Relaxed structures: FrAt

In FrAt, one At atom in 16 was replaced by Br or I. All runs used one cell of 32 atoms, in which the atoms and the lattice relaxed.

FrAt (Pm-3m), relaxed in mBEEF (VASP):
{"group": "Pm-3m", "cell": {"a": 4.862}, "sites": [["At", "1b", 0.5, 0.5, 0.5], ["Fr", "1a", 0, 0, 0]]}

Br substituting for At in FrAt (Pm-3m), 1 in 16, relaxed in HSE06 (VASP):
{"group": "Fm-3m", "cell": {"a": 19.135}, "sites": [["At", "4b", 0, 0, 0.5], ["At", "8c", 0.25, 0.25, 0.25], ["At", "24d", 0, 0.25, 0.25], ["At", "24e", 0, 0, 0.2494], ["Br", "4a", 0, 0, 0], ["Fr", "32f", 0.1224, 0.1224, 0.1224], ["Fr", "32f", 0.1256, 0.1256, 0.3744]]}

Br substituting for At in FrAt (Pm-3m), 1 in 16, relaxed in PBEsol (VASP):
{"group": "Fm-3m", "cell": {"a": 18.604}, "sites": [["At", "4b", 0, 0, 0.5], ["At", "8c", 0.25, 0.25, 0.25], ["At", "24d", 0, 0.25, 0.25], ["At", "24e", 0, 0, 0.2502], ["Br", "4a", 0, 0, 0], ["Fr", "32f", 0.1223, 0.1223, 0.1223], ["Fr", "32f", 0.1254, 0.1254, 0.3746]]}

Br substituting for At in FrAt (Pm-3m), 1 in 16, relaxed in r2SCAN (VASP):
{"group": "Fm-3m", "cell": {"a": 19.082}, "sites": [["At", "4b", 0, 0, 0.5], ["At", "8c", 0.25, 0.25, 0.25], ["At", "24d", 0, 0.25, 0.25], ["At", "24e", 0, 0, 0.2498], ["Br", "4a", 0, 0, 0], ["Fr", "32f", 0.1222, 0.1222, 0.1222], ["Fr", "32f", 0.1255, 0.1255, 0.3745]]}

Br substituting for At in FrAt (Pm-3m), 1 in 16, relaxed in mBEEF (VASP):
{"group": "Fm-3m", "cell": {"a": 19.363}, "sites": [["At", "4b", 0, 0, 0.5], ["At", "8c", 0.25, 0.25, 0.25], ["At", "24d", 0, 0.25, 0.25], ["At", "24e", 0, 0, 0.2487], ["Br", "4a", 0, 0, 0], ["Fr", "32f", 0.1221, 0.1221, 0.1221], ["Fr", "32f", 0.126, 0.126, 0.374]]}

I substituting for At in FrAt (Pm-3m), 1 in 16, relaxed in HSE06 (VASP):
{"group": "Fm-3m", "cell": {"a": 19.185}, "sites": [["At", "4b", 0, 0, 0.5], ["At", "8c", 0.25, 0.25, 0.25], ["At", "24d", 0, 0.25, 0.25], ["At", "24e", 0, 0, 0.2498], ["Fr", "32f", 0.1242, 0.1242, 0.1242], ["Fr", "32f", 0.1252, 0.1252, 0.3748], ["I", "4a", 0, 0, 0]]}

I substituting for At in FrAt (Pm-3m), 1 in 16, relaxed in PBEsol (VASP):
{"group": "Fm-3m", "cell": {"a": 18.662}, "sites": [["At", "4b", 0, 0, 0.5], ["At", "8c", 0.25, 0.25, 0.25], ["At", "24d", 0, 0.25, 0.25], ["At", "24e", 0, 0, 0.2501], ["Fr", "32f", 0.1242, 0.1242, 0.1242], ["Fr", "32f", 0.1251, 0.1251, 0.3749], ["I", "4a", 0, 0, 0]]}

I substituting for At in FrAt (Pm-3m), 1 in 16, relaxed in r2SCAN (VASP):
{"group": "Fm-3m", "cell": {"a": 19.138}, "sites": [["At", "4b", 0, 0, 0.5], ["At", "8c", 0.25, 0.25, 0.25], ["At", "24d", 0, 0.25, 0.25], ["At", "24e", 0, 0, 0.25], ["Fr", "32f", 0.1242, 0.1242, 0.1242], ["Fr", "32f", 0.1251, 0.1251, 0.3749], ["I", "4a", 0, 0, 0]]}

I substituting for At in FrAt (Pm-3m), 1 in 16, relaxed in mBEEF (VASP):
{"group": "Fm-3m", "cell": {"a": 19.424}, "sites": [["At", "4b", 0, 0, 0.5], ["At", "8c", 0.25, 0.25, 0.25], ["At", "24d", 0, 0.25, 0.25], ["At", "24e", 0, 0, 0.2495], ["Fr", "32f", 0.1242, 0.1242, 0.1242], ["Fr", "32f", 0.1254, 0.1254, 0.3746], ["I", "4a", 0, 0, 0]]}
